Relaxed structures from a DFT study of interstitial Fe inside the layer in free-standing monolayer 2H-MoS2

They can include metastable forms and reference structures, such as a clean host or a free molecule. Learned potentials proposed many of the starting structures, and made any amorphous part.

A slab (FeMo36S72, charge +2, net moment 2 μB), relaxed in r2SCAN+rVV10:
109
Lattice="19.0338 0 0 -9.5169 16.4837 0 0 0 19" pbc="T T F"
S 3.199 1.837 7.946
S 6.358 1.838 7.941
S 9.505 1.838 7.94
S 12.666 1.837 7.944
S 1.605 4.597 7.945
S 4.772 4.586 7.945
S 7.932 4.585 7.94
S 11.092 4.586 7.944
S 14.259 4.597 7.944
S -1.584 4.774 7.851
S 3.185 7.334 7.941
S 6.351 7.323 7.941
S 9.513 7.323 7.94
S 12.679 7.334 7.94
S -3.191 7.379 7.94
S 0.021 7.378 7.941
S -4.753 10.076 7.937
S -1.585 10.086 7.938
S 1.583 10.076 7.937
S 4.759 10.06 7.941
S 7.932 10.06 7.945
S 11.105 10.06 7.941
S -6.308 12.778 7.942
S -3.161 12.815 7.939
S -0.01 12.815 7.939
S 3.138 12.778 7.941
S 6.339 12.796 7.946
S 9.526 12.797 7.946
S -7.76 15.47 7.854
S 4.591 15.47 7.852
S -4.702 15.559 7.942
S -1.585 15.563 7.937
S 1.532 15.559 7.941
S 0 1.83 7.986
S 15.865 1.83 7.985
S 7.933 15.57 7.986
Mo 6.372 0.003 9.502
Mo 9.492 0.003 9.501
Fe 17.449 0.916 9.497
Mo 11.088 2.75 9.5
Mo 1.628 2.77 9.5
Mo 4.777 2.75 9.501
Mo 7.932 2.757 9.501
Mo 14.237 2.771 9.499
Mo -1.585 3.155 9.498
Mo 3.184 5.508 9.501
Mo 6.353 5.499 9.501
Mo 9.512 5.499 9.501
Mo 12.68 5.508 9.5
Mo -3.184 5.556 9.499
Mo 0.015 5.556 9.5
Mo 4.768 8.237 9.501
Mo 7.932 8.234 9.501
Mo 11.096 8.237 9.501
Mo -1.585 8.269 9.5
Mo 1.603 8.263 9.501
Mo 14.261 8.263 9.5
Mo -3.169 10.99 9.501
Mo -0.001 10.99 9.501
Mo 3.163 10.965 9.501
Mo 6.34 10.973 9.501
Mo 9.524 10.974 9.501
Mo 12.7 10.965 9.502
Mo -7.883 13.694 9.501
Mo -4.733 13.723 9.502
Mo -1.585 13.734 9.502
Mo 1.563 13.723 9.501
Mo 4.713 13.694 9.5
Mo 7.932 13.69 9.5
Mo -9.163 16.28 9.5
Mo 5.994 16.28 9.499
Mo -6.283 16.465 9.501
Mo 3.114 16.465 9.5
S -0.002 1.83 11.012
S 15.865 1.83 11.011
S 7.932 15.572 11.012
S 3.197 1.837 11.056
S 6.358 1.838 11.062
S 9.507 1.838 11.061
S 12.667 1.837 11.054
S 1.604 4.597 11.055
S 4.771 4.586 11.058
S 7.932 4.585 11.062
S 11.093 4.585 11.056
S 14.26 4.597 11.054
S -1.585 4.773 11.146
S 3.185 7.333 11.061
S 6.351 7.323 11.062
S 9.513 7.323 11.062
S 12.679 7.333 11.061
S -3.19 7.377 11.059
S 0.021 7.378 11.06
S -4.753 10.075 11.065
S -1.585 10.085 11.063
S 1.583 10.076 11.065
S 4.759 10.06 11.062
S 7.932 10.06 11.058
S 11.105 10.06 11.062
S -6.308 12.778 11.061
S -3.16 12.814 11.064
S -0.009 12.815 11.064
S 3.139 12.778 11.06
S 6.339 12.797 11.056
S 9.525 12.797 11.056
S -7.762 15.471 11.149
S 4.592 15.471 11.146
S -4.703 15.559 11.061
S -1.585 15.563 11.066
S 1.533 15.559 11.06

A slab (FeMo36S72, net moment 2 μB), relaxed in r2SCAN+rVV10:
109
Lattice="19.0338 0 0 -9.5169 16.4837 0 0 0 19" pbc="T T F"
S 7.516 15.328 7.531
S 15.865 1.897 7.93
S 6.271 12.717 7.912
S 9.577 12.789 7.93
S 4.633 15.555 7.912
S 9.472 1.833 8.04
S 12.647 1.84 7.971
S -1.566 4.621 8.016
S 11.068 4.572 7.997
S 14.258 4.595 7.962
S -3.166 7.343 7.965
S 0.015 7.348 8.015
S 6.324 7.285 8.04
S 9.494 7.298 7.997
S 12.675 7.317 7.967
S 4.74 10.039 7.997
S 7.918 10.031 7.971
S 11.11 10.049 7.962
S -4.739 10.069 7.965
S -1.569 10.082 7.986
S 1.588 10.07 8.004
S -6.297 12.816 8.016
S -3.145 12.821 8.015
S -0.001 12.823 8.004
S 3.135 12.798 7.968
S 1.548 15.568 7.997
S 6.29 1.833 8.124
S 4.733 4.529 8.124
S 1.604 4.627 8.075
S 7.891 4.555 8.063
S 3.18 7.321 8.052
S -4.707 15.558 8.075
S -1.586 15.576 8.052
S 0.043 1.867 8.212
S -7.877 15.587 8.213
S 3.113 1.796 8.265
Fe 9.071 16.224 8.65
Mo 7.904 13.702 9.353
Mo 6.302 16.476 9.353
Mo 12.666 0.002 9.525
Mo 14.257 2.751 9.502
Mo 12.675 5.493 9.529
Mo 15.84 5.526 9.526
Mo 11.095 8.229 9.529
Mo 14.271 8.238 9.518
Mo -1.59 8.261 9.545
Mo -3.157 10.974 9.545
Mo 6.335 10.967 9.525
Mo 9.512 10.97 9.502
Mo 12.706 10.954 9.526
Mo 4.739 13.724 9.483
Mo 7.918 2.74 9.635
Mo 11.089 2.748 9.559
Mo -1.628 2.818 9.593
Mo 6.332 5.486 9.635
Mo 9.505 5.487 9.576
Mo 0.002 5.561 9.607
Mo 7.925 8.228 9.559
Mo 1.587 8.267 9.584
Mo 4.762 8.251 9.591
Mo 0.008 10.993 9.558
Mo 3.173 10.991 9.552
Mo -7.889 13.663 9.593
Mo -4.699 13.704 9.607
Mo -1.563 13.723 9.584
Mo 1.589 13.734 9.552
Mo 0.01 16.481 9.591
Mo 4.735 2.733 9.721
Mo 3.173 5.535 9.652
Mo -3.135 16.463 9.652
Mo 1.533 2.958 9.769
Mo -6.187 16.331 9.769
Mo 0.736 0.424 10.341
S 8.087 15.657 10.784
S 15.827 1.776 11.027
S 9.452 12.817 11.027
S 6.377 12.86 11.006
S 4.81 15.575 11.006
S 12.7 1.833 11.085
S 11.112 4.581 11.111
S 14.262 4.572 11.072
S -1.654 4.665 11.119
S -3.194 7.344 11.086
S 9.524 7.331 11.111
S 12.685 7.323 11.08
S -0.025 7.394 11.139
S -4.753 10.044 11.086
S -1.583 10.074 11.108
S 1.593 10.102 11.125
S 4.769 10.103 11.118
S 7.938 10.081 11.085
S 11.091 10.063 11.072
S -6.303 12.717 11.119
S -3.126 12.763 11.139
S 0.029 12.811 11.126
S 3.198 12.835 11.09
S 1.618 15.561 11.119
S 6.364 1.816 11.227
S 9.541 1.828 11.152
S 4.755 4.603 11.227
S 7.946 4.586 11.172
S 6.354 7.348 11.152
S 3.179 7.393 11.167
S -1.523 15.539 11.168
S 3.095 1.786 11.271
S 1.577 4.776 11.266
S -4.591 15.46 11.266
S -0.104 2.239 11.469
S -7.629 15.273 11.469

A slab (FeMo36S72, net moment 4 μB), relaxed in r2SCAN+rVV10:
109
Lattice="19.0338 0 0 -9.5169 16.4837 0 0 0 19" pbc="T T F"
S 7.376 15.356 7.499
S 15.839 1.924 8.034
S 6.258 12.713 8.001
S 9.582 12.772 8
S 4.591 15.566 8.026
S 12.631 1.846 8.103
S -1.576 4.629 8.112
S 11.064 4.573 8.127
S 14.246 4.605 8.084
S -3.168 7.348 8.086
S 9.494 7.294 8.114
S 12.676 7.316 8.088
S 0.009 7.364 8.126
S 4.734 10.043 8.11
S 7.912 10.024 8.072
S 11.116 10.038 8.064
S -4.729 10.063 8.085
S -1.566 10.087 8.112
S 1.586 10.078 8.126
S -6.266 12.795 8.103
S -3.126 12.815 8.139
S 0.002 12.827 8.138
S 3.126 12.804 8.091
S 1.541 15.573 8.136
S 6.305 1.832 8.238
S 9.472 1.833 8.177
S 4.739 4.537 8.223
S 7.893 4.555 8.185
S 1.603 4.666 8.15
S 3.18 7.337 8.159
S 6.322 7.287 8.152
S -7.712 15.542 8.185
S -4.644 15.546 8.178
S -1.566 15.574 8.186
S 3.125 1.806 8.33
S 0.025 1.863 8.273
Fe 9.154 15.98 8.462
Mo 15.783 0.02 9.439
Mo 7.902 13.687 9.417
Mo 14.245 2.763 9.625
Mo 15.84 5.528 9.643
Mo 11.094 8.231 9.644
Mo 14.27 8.239 9.64
Mo -6.325 10.953 9.632
Mo 6.335 10.972 9.628
Mo 9.513 10.966 9.592
Mo 4.741 13.731 9.592
Mo 9.529 0 9.733
Mo 12.657 0.007 9.66
Mo 11.082 2.755 9.695
Mo 17.384 2.828 9.686
Mo 3.172 5.542 9.747
Mo 6.328 5.489 9.747
Mo 9.501 5.491 9.7
Mo 12.67 5.5 9.656
Mo -0.005 5.565 9.703
Mo 7.923 8.23 9.669
Mo -1.592 8.264 9.666
Mo 1.586 8.271 9.699
Mo 4.761 8.256 9.703
Mo -3.153 10.973 9.671
Mo 0.01 10.994 9.688
Mo 3.174 10.995 9.672
Mo -7.873 13.646 9.653
Mo -4.691 13.696 9.715
Mo -1.558 13.723 9.719
Mo 1.59 13.738 9.687
Mo 4.728 2.734 9.81
Mo 7.914 2.744 9.762
Mo 1.523 2.978 9.809
Mo -6.155 16.33 9.833
Mo -3.121 16.464 9.775
Mo 0.809 0.468 10.239
S 8.171 15.711 10.713
S 15.821 1.781 11.134
S 9.45 12.826 11.095
S 6.397 12.877 11.101
S 4.825 15.581 11.12
S 12.697 1.841 11.218
S 11.106 4.592 11.242
S 14.261 4.581 11.195
S -1.649 4.657 11.226
S -3.194 7.342 11.207
S 9.519 7.341 11.228
S 12.681 7.331 11.203
S -0.024 7.387 11.25
S -4.76 10.047 11.205
S -1.582 10.072 11.236
S 1.599 10.099 11.248
S 4.777 10.109 11.232
S 7.941 10.09 11.185
S 11.085 10.072 11.176
S -6.317 12.725 11.215
S 3.212 12.838 11.211
S 3.054 1.783 11.331
S 6.344 1.824 11.341
S 9.533 1.837 11.289
S 4.742 4.597 11.326
S 7.935 4.594 11.294
S 1.571 4.76 11.347
S 3.179 7.389 11.276
S 6.352 7.351 11.264
S -3.13 12.762 11.265
S 0.032 12.809 11.261
S -1.524 15.54 11.305
S 1.621 15.561 11.26
S -4.6 15.462 11.373
S -0.104 2.174 11.501
S -7.669 15.295 11.481

A slab (FeMo36S72, net moment 2 μB), relaxed in r2SCAN+rVV10:
109
Lattice="19.0338 0 0 -9.5169 16.4837 0 0 0 19" pbc="T T F"
Fe 17.448 0.915 7.502
S 0.132 1.907 8.183
S 15.731 1.907 8.183
S 7.932 15.415 8.184
S 3.216 1.842 8.343
S 12.647 1.842 8.343
S -1.585 4.618 8.31
S 1.618 4.61 8.343
S 14.245 4.61 8.343
S 6.333 12.777 8.344
S 9.53 12.777 8.344
S -7.896 15.547 8.31
S 4.725 15.548 8.31
S 6.357 1.835 8.372
S 9.506 1.835 8.372
S 4.774 4.587 8.375
S 7.931 4.582 8.386
S 11.089 4.587 8.375
S -3.177 7.344 8.352
S 0.006 7.344 8.352
S 3.182 7.334 8.372
S 6.348 7.324 8.386
S 9.514 7.324 8.386
S 12.681 7.334 8.372
S -4.757 10.073 8.366
S -1.586 10.078 8.363
S 1.586 10.073 8.366
S 4.756 10.061 8.373
S 7.931 10.056 8.376
S 11.107 10.061 8.373
S -6.331 12.806 8.352
S -3.167 12.818 8.363
S -0.004 12.818 8.363
S 3.16 12.806 8.352
S -4.739 15.563 8.352
S -1.585 15.567 8.366
S 1.568 15.563 8.352
Mo 0.002 -0.002 9.805
Mo 15.861 -0.002 9.805
Mo -1.585 2.749 9.805
Mo 3.181 0.001 9.888
Mo 6.347 -0.001 9.922
Mo 9.515 -0.001 9.922
Mo 12.682 0.001 9.888
Mo 4.769 2.749 9.923
Mo 7.931 2.747 9.937
Mo 11.094 2.749 9.923
Mo 1.617 2.764 9.887
Mo 14.246 2.764 9.887
Mo -3.177 5.501 9.888
Mo 0.006 5.501 9.888
Mo 3.18 5.502 9.923
Mo 6.347 5.495 9.942
Mo 9.515 5.495 9.942
Mo 12.683 5.502 9.923
Mo -4.758 8.244 9.922
Mo -1.585 8.244 9.913
Mo 1.587 8.244 9.922
Mo 4.759 8.241 9.937
Mo 7.931 8.239 9.942
Mo 11.104 8.241 9.937
Mo -6.342 10.987 9.923
Mo -3.171 10.989 9.922
Mo 0 10.989 9.922
Mo 3.171 10.987 9.923
Mo 6.342 10.979 9.924
Mo 9.521 10.979 9.924
Mo -7.927 13.728 9.888
Mo -4.756 13.735 9.913
Mo -1.585 13.735 9.922
Mo 1.585 13.735 9.913
Mo 4.756 13.728 9.888
Mo 7.932 13.701 9.888
S -0.017 1.821 11.36
S 15.88 1.821 11.36
S -1.585 4.544 11.408
S -7.96 15.585 11.408
S 4.789 15.585 11.408
S 7.931 15.588 11.36
S 3.167 1.824 11.456
S 6.343 1.825 11.486
S 9.52 1.825 11.486
S 12.696 1.824 11.456
S 1.578 4.577 11.456
S 4.754 4.576 11.488
S 7.931 4.576 11.498
S 11.108 4.576 11.488
S 14.285 4.577 11.456
S -3.167 7.314 11.464
S -0.004 7.314 11.464
S 3.167 7.327 11.486
S 6.343 7.327 11.498
S 9.52 7.327 11.498
S 12.696 7.327 11.486
S -4.755 10.074 11.48
S -1.585 10.069 11.475
S 1.584 10.074 11.48
S 4.755 10.078 11.486
S 7.931 10.078 11.489
S 11.108 10.078 11.486
S -6.352 12.831 11.465
S -3.175 12.822 11.475
S 0.004 12.822 11.475
S 3.181 12.831 11.465
S 6.342 12.829 11.457
S 9.521 12.829 11.457
S -4.771 15.569 11.465
S -1.585 15.565 11.479
S 1.6 15.569 11.465

A slab (FeMo36S72, charge +1, net moment 3 μB), relaxed in r2SCAN+rVV10:
109
Lattice="19.0338 0 0 -9.5169 16.4837 0 0 0 19" pbc="T T F"
S 3.201 1.831 7.95
S 12.662 1.831 7.948
S 1.601 4.602 7.949
S 14.262 4.602 7.948
S -1.585 4.788 7.859
S -3.189 7.388 7.946
S 0.019 7.387 7.947
S -4.752 10.077 7.947
S -1.585 10.09 7.948
S 1.581 10.077 7.947
S -6.3 12.774 7.948
S -3.157 12.812 7.949
S -0.014 12.812 7.948
S 3.129 12.774 7.947
S 6.332 12.796 7.949
S 9.532 12.797 7.95
S -7.748 15.462 7.861
S 4.577 15.462 7.86
S -4.695 15.552 7.948
S -1.586 15.56 7.947
S 1.524 15.552 7.947
S 0.017 1.84 7.964
S 6.358 1.835 7.951
S 9.505 1.835 7.95
S 15.846 1.84 7.964
S 4.769 4.584 7.954
S 7.931 4.583 7.952
S 11.094 4.584 7.953
S 3.183 7.335 7.951
S 6.349 7.323 7.952
S 9.513 7.323 7.952
S 12.68 7.335 7.95
S 4.756 10.06 7.951
S 7.932 10.062 7.954
S 11.107 10.06 7.951
S 7.932 15.549 7.964
Fe 17.449 0.915 9.424
Mo 6.372 0 9.511
Mo 9.491 0 9.51
Mo 4.775 2.746 9.508
Mo 11.088 2.746 9.506
Mo 1.627 2.77 9.496
Mo 7.931 2.754 9.511
Mo 14.236 2.77 9.495
Mo -1.586 3.143 9.49
Mo 3.18 5.508 9.507
Mo 6.35 5.497 9.511
Mo 9.513 5.497 9.51
Mo 12.683 5.508 9.506
Mo -3.179 5.57 9.502
Mo 0.008 5.569 9.503
Mo 4.765 8.238 9.511
Mo 7.931 8.236 9.511
Mo 11.097 8.238 9.511
Mo -4.771 8.265 9.51
Mo -1.585 8.275 9.509
Mo 1.6 8.264 9.51
Mo -6.331 10.965 9.511
Mo -3.168 10.991 9.512
Mo -0.003 10.991 9.512
Mo 3.16 10.965 9.51
Mo 6.337 10.975 9.508
Mo 9.526 10.976 9.508
Mo -7.869 13.692 9.504
Mo -4.728 13.719 9.51
Mo -1.585 13.732 9.512
Mo 1.557 13.719 9.509
Mo 4.698 13.692 9.503
Mo 7.931 13.689 9.496
Mo -9.173 16.286 9.491
Mo 6.003 16.285 9.49
Mo -6.275 16.452 9.504
Mo 3.104 16.452 9.503
S -0.001 1.831 10.991
S 15.863 1.831 10.99
S 7.932 15.569 10.991
S 3.19 1.832 11.056
S 6.355 1.836 11.069
S 9.509 1.836 11.069
S 12.673 1.832 11.055
S 1.596 4.593 11.056
S 4.765 4.582 11.063
S 7.932 4.583 11.07
S 11.098 4.582 11.062
S 14.267 4.593 11.055
S -1.586 4.772 11.139
S 3.182 7.332 11.069
S 6.349 7.323 11.07
S 9.514 7.323 11.07
S 12.681 7.331 11.068
S -3.188 7.38 11.069
S 0.017 7.38 11.069
S -4.753 10.075 11.075
S -1.585 10.087 11.075
S 1.582 10.076 11.075
S 4.758 10.062 11.069
S 7.931 10.066 11.063
S 11.104 10.062 11.069
S -6.305 12.778 11.07
S -3.159 12.813 11.075
S -0.011 12.813 11.075
S 3.134 12.778 11.069
S 6.337 12.805 11.056
S 9.525 12.805 11.056
S -7.762 15.471 11.141
S 4.591 15.471 11.139
S -4.702 15.555 11.07
S -1.585 15.562 11.075
S 1.531 15.555 11.069

A slab (FeMo36S72, charge +1, net moment 1 μB), relaxed in r2SCAN+rVV10:
109
Lattice="19.0338 0 0 -9.5169 16.4837 0 0 0 19" pbc="T T F"
S 3.193 1.831 7.946
S 6.356 1.835 7.938
S 9.507 1.835 7.938
S 12.669 1.831 7.946
S 1.597 4.596 7.946
S 4.766 4.582 7.943
S 7.931 4.583 7.938
S 11.097 4.582 7.943
S 14.266 4.596 7.946
S -1.585 4.78 7.859
S 3.182 7.333 7.938
S 6.349 7.323 7.938
S 9.513 7.323 7.938
S 12.681 7.333 7.938
S -3.189 7.383 7.937
S 0.018 7.383 7.937
S -4.752 10.076 7.933
S -1.586 10.088 7.934
S 1.581 10.076 7.933
S 4.757 10.062 7.938
S 7.931 10.065 7.943
S 11.105 10.062 7.938
S -6.303 12.777 7.937
S -3.159 12.813 7.934
S -0.013 12.813 7.934
S 3.131 12.776 7.937
S 6.335 12.803 7.946
S 9.528 12.803 7.946
S -7.756 15.467 7.858
S 4.585 15.467 7.859
S -4.699 15.554 7.937
S -1.586 15.561 7.933
S 1.528 15.554 7.937
S 0 1.831 7.997
S 15.862 1.831 7.997
S 7.931 15.568 7.997
Mo 6.372 0 9.498
Mo 9.49 0 9.498
Fe 17.448 0.915 9.517
Mo 4.774 2.746 9.498
Mo 11.089 2.746 9.498
Mo 1.626 2.769 9.5
Mo 7.931 2.754 9.497
Mo 14.237 2.769 9.5
Mo -1.586 3.147 9.502
Mo 3.18 5.508 9.498
Mo 6.35 5.497 9.497
Mo 9.513 5.497 9.497
Mo 12.683 5.508 9.498
Mo -3.179 5.569 9.499
Mo 0.008 5.569 9.499
Mo 4.765 8.238 9.497
Mo 7.931 8.236 9.497
Mo 11.097 8.238 9.497
Mo -4.771 8.265 9.498
Mo -1.585 8.276 9.498
Mo 1.6 8.265 9.498
Mo -6.331 10.965 9.498
Mo -3.168 10.991 9.498
Mo -0.003 10.991 9.497
Mo 3.16 10.965 9.498
Mo 6.337 10.976 9.498
Mo 9.526 10.976 9.498
Mo -7.869 13.692 9.499
Mo -4.728 13.719 9.498
Mo -1.586 13.732 9.497
Mo 1.557 13.719 9.498
Mo 4.697 13.692 9.499
Mo 7.931 13.691 9.5
Mo -9.17 16.283 9.502
Mo 5.999 16.283 9.502
Mo -6.275 16.452 9.499
Mo 3.104 16.452 9.499
S 0.005 1.834 11.013
S 15.857 1.834 11.013
S 7.931 15.562 11.013
S 3.196 1.831 11.053
S 6.356 1.836 11.057
S 9.506 1.835 11.057
S 12.667 1.831 11.053
S 1.598 4.598 11.053
S 4.767 4.583 11.052
S 7.931 4.583 11.056
S 11.096 4.583 11.052
S 14.265 4.598 11.053
S -1.585 4.783 11.142
S 3.182 7.333 11.057
S 6.349 7.323 11.056
S 9.513 7.323 11.056
S 12.68 7.333 11.057
S -3.189 7.385 11.059
S 0.018 7.385 11.059
S -4.752 10.076 11.062
S -1.586 10.089 11.061
S 1.581 10.076 11.062
S 4.757 10.061 11.057
S 7.931 10.064 11.052
S 11.105 10.061 11.057
S -6.302 12.776 11.059
S -3.158 12.812 11.061
S -0.013 12.812 11.061
S 3.13 12.775 11.059
S 6.334 12.8 11.053
S 9.529 12.801 11.053
S -7.753 15.465 11.141
S 4.582 15.465 11.142
S -4.698 15.553 11.059
S -1.586 15.561 11.062
S 1.527 15.553 11.059

A slab (FeMo36S72, charge +2, net moment 2 μB), relaxed in HSE06:
109
Lattice="18.902 0 0 -9.451 16.3696 0 0 0 19" pbc="T T F"
S 6.316 1.825 7.948
S 9.439 1.825 7.948
S 7.878 4.554 7.948
S -1.573 4.749 7.862
S -3.168 7.331 7.948
S 0.021 7.331 7.948
S 3.164 7.286 7.948
S 6.308 7.273 7.948
S 9.448 7.273 7.948
S 12.592 7.286 7.948
S -4.718 10.008 7.944
S -1.573 10.018 7.945
S 1.572 10.007 7.944
S 4.725 9.99 7.948
S 11.031 9.99 7.948
S -6.261 12.688 7.948
S -3.137 12.726 7.946
S -0.009 12.726 7.946
S 3.115 12.688 7.948
S -7.699 15.36 7.862
S 4.553 15.36 7.862
S -4.666 15.45 7.948
S -1.573 15.455 7.944
S 1.52 15.45 7.948
S 0.012 1.825 7.992
S 3.181 1.825 7.954
S 12.574 1.826 7.953
S 15.744 1.825 7.992
S 1.597 4.57 7.954
S 4.74 4.555 7.953
S 11.015 4.555 7.952
S 14.159 4.57 7.953
S 7.878 9.99 7.952
S 6.293 12.704 7.954
S 9.462 12.705 7.954
S 7.878 15.449 7.992
Mo 6.33 0.003 9.501
Mo 9.426 0.003 9.501
Fe 17.329 0.91 9.499
Mo 4.747 2.731 9.501
Mo 7.878 2.738 9.501
Mo 11.009 2.731 9.5
Mo 1.625 2.757 9.5
Mo 14.13 2.757 9.5
Mo -1.573 3.138 9.499
Mo -3.162 5.523 9.5
Mo 0.015 5.523 9.5
Mo 3.163 5.473 9.501
Mo 6.309 5.461 9.501
Mo 9.446 5.461 9.501
Mo 12.592 5.473 9.5
Mo -4.739 8.208 9.5
Mo -1.573 8.215 9.5
Mo 1.592 8.208 9.5
Mo 4.735 8.181 9.501
Mo 7.878 8.178 9.501
Mo 11.02 8.181 9.501
Mo -6.287 10.89 9.501
Mo -3.145 10.916 9.501
Mo -0.001 10.916 9.501
Mo 3.141 10.89 9.501
Mo 6.295 10.896 9.501
Mo 9.461 10.896 9.501
Mo -7.823 13.598 9.501
Mo -4.698 13.627 9.501
Mo -1.573 13.639 9.501
Mo 1.552 13.627 9.501
Mo 4.677 13.598 9.5
Mo 7.878 13.587 9.5
Mo -9.095 16.166 9.5
Mo 5.948 16.166 9.5
Mo -6.235 16.349 9.501
Mo 3.089 16.349 9.5
S 0.011 1.825 11.007
S 3.181 1.826 11.047
S 12.575 1.826 11.047
S 15.744 1.825 11.007
S 1.596 4.57 11.047
S 4.74 4.555 11.049
S 11.016 4.555 11.048
S 14.159 4.57 11.046
S 7.878 9.99 11.049
S 6.293 12.705 11.047
S 9.462 12.705 11.047
S 7.878 15.45 11.007
S 6.316 1.825 11.053
S 9.439 1.825 11.053
S 7.878 4.554 11.053
S -1.573 4.749 11.138
S -3.168 7.331 11.053
S 0.021 7.331 11.053
S 3.163 7.285 11.053
S 6.308 7.273 11.053
S 9.448 7.273 11.053
S 12.592 7.285 11.053
S -4.718 10.007 11.057
S -1.573 10.017 11.056
S 1.572 10.007 11.057
S 4.725 9.99 11.053
S 11.031 9.99 11.053
S -6.261 12.688 11.053
S -3.137 12.726 11.056
S -0.009 12.726 11.056
S 3.115 12.689 11.053
S -7.7 15.36 11.138
S 4.554 15.361 11.138
S -4.666 15.45 11.053
S -1.573 15.455 11.057
S 1.52 15.45 11.053

A slab (FeMo36S72, charge +1, net moment 3 μB), relaxed in HSE06:
109
Lattice="18.902 0 0 -9.451 16.3696 0 0 0 19" pbc="T T F"
S -1.574 4.763 7.871
S -7.687 15.351 7.871
S 4.538 15.351 7.871
S 0.031 1.836 7.965
S 3.184 1.818 7.959
S 6.316 1.821 7.961
S 9.438 1.821 7.961
S 12.57 1.818 7.959
S 15.722 1.835 7.965
S 1.593 4.574 7.959
S 4.737 4.552 7.964
S 7.877 4.551 7.962
S 11.016 4.552 7.964
S 14.161 4.574 7.959
S -3.167 7.339 7.957
S 0.019 7.339 7.957
S 3.161 7.286 7.961
S 6.306 7.272 7.962
S 9.448 7.272 7.962
S 12.593 7.286 7.961
S -4.717 10.007 7.958
S -1.574 10.02 7.959
S 1.569 10.007 7.958
S 4.722 9.989 7.961
S 7.877 9.991 7.964
S 11.032 9.989 7.961
S -6.253 12.684 7.957
S -3.134 12.722 7.959
S -0.014 12.722 7.959
S 3.104 12.684 7.957
S 6.286 12.703 7.959
S 9.468 12.703 7.959
S -4.66 15.442 7.957
S 1.512 15.443 7.957
S 7.877 15.424 7.965
S -1.574 15.451 7.958
Fe 17.328 0.909 9.412
Mo 6.329 -0.002 9.513
Mo 4.744 2.727 9.509
Mo 7.877 2.735 9.513
Mo 11.009 2.727 9.509
Mo 1.622 2.754 9.496
Mo 14.131 2.754 9.496
Mo -1.574 3.119 9.488
Mo -3.158 5.534 9.505
Mo 0.009 5.534 9.505
Mo 3.16 5.472 9.509
Mo 6.307 5.459 9.512
Mo 9.447 5.459 9.512
Mo 12.594 5.472 9.509
Mo -4.738 8.208 9.513
Mo -1.574 8.219 9.512
Mo 1.589 8.208 9.513
Mo 4.733 8.18 9.513
Mo 7.877 8.178 9.512
Mo 11.021 8.18 9.513
Mo -6.285 10.889 9.513
Mo -3.145 10.915 9.515
Mo -0.003 10.915 9.515
Mo 3.137 10.889 9.513
Mo 6.292 10.897 9.509
Mo 9.462 10.897 9.509
Mo -7.811 13.594 9.505
Mo -4.694 13.623 9.512
Mo -1.574 13.636 9.515
Mo 1.546 13.623 9.512
Mo 4.663 13.594 9.505
Mo 7.877 13.587 9.496
Mo -9.111 16.173 9.488
Mo 5.962 16.173 9.488
Mo -6.228 16.337 9.505
Mo 3.079 16.337 9.505
Mo -0.026 16.368 9.513
S 0.009 1.823 10.984
S 3.172 1.819 11.048
S 12.582 1.819 11.048
S 15.745 1.822 10.984
S 1.587 4.563 11.048
S 14.166 4.563 11.048
S 6.293 12.713 11.048
S 9.461 12.713 11.048
S 7.877 15.45 10.984
S 6.312 1.822 11.063
S 9.441 1.822 11.063
S 4.733 4.55 11.057
S 7.877 4.551 11.064
S 11.02 4.55 11.057
S -1.574 4.742 11.129
S -3.166 7.33 11.064
S 0.018 7.33 11.064
S 3.16 7.282 11.063
S 6.306 7.272 11.064
S 9.448 7.272 11.064
S 12.593 7.282 11.063
S -4.719 10.006 11.07
S -1.574 10.017 11.07
S 1.571 10.006 11.07
S 4.725 9.992 11.063
S 7.877 9.995 11.057
S 11.029 9.992 11.063
S -6.26 12.689 11.064
S -3.137 12.724 11.07
S -0.011 12.724 11.07
S 3.111 12.689 11.064
S -7.705 15.362 11.129
S -4.668 15.446 11.064
S 1.52 15.446 11.064
S 4.557 15.361 11.129
S -1.574 15.453 11.07
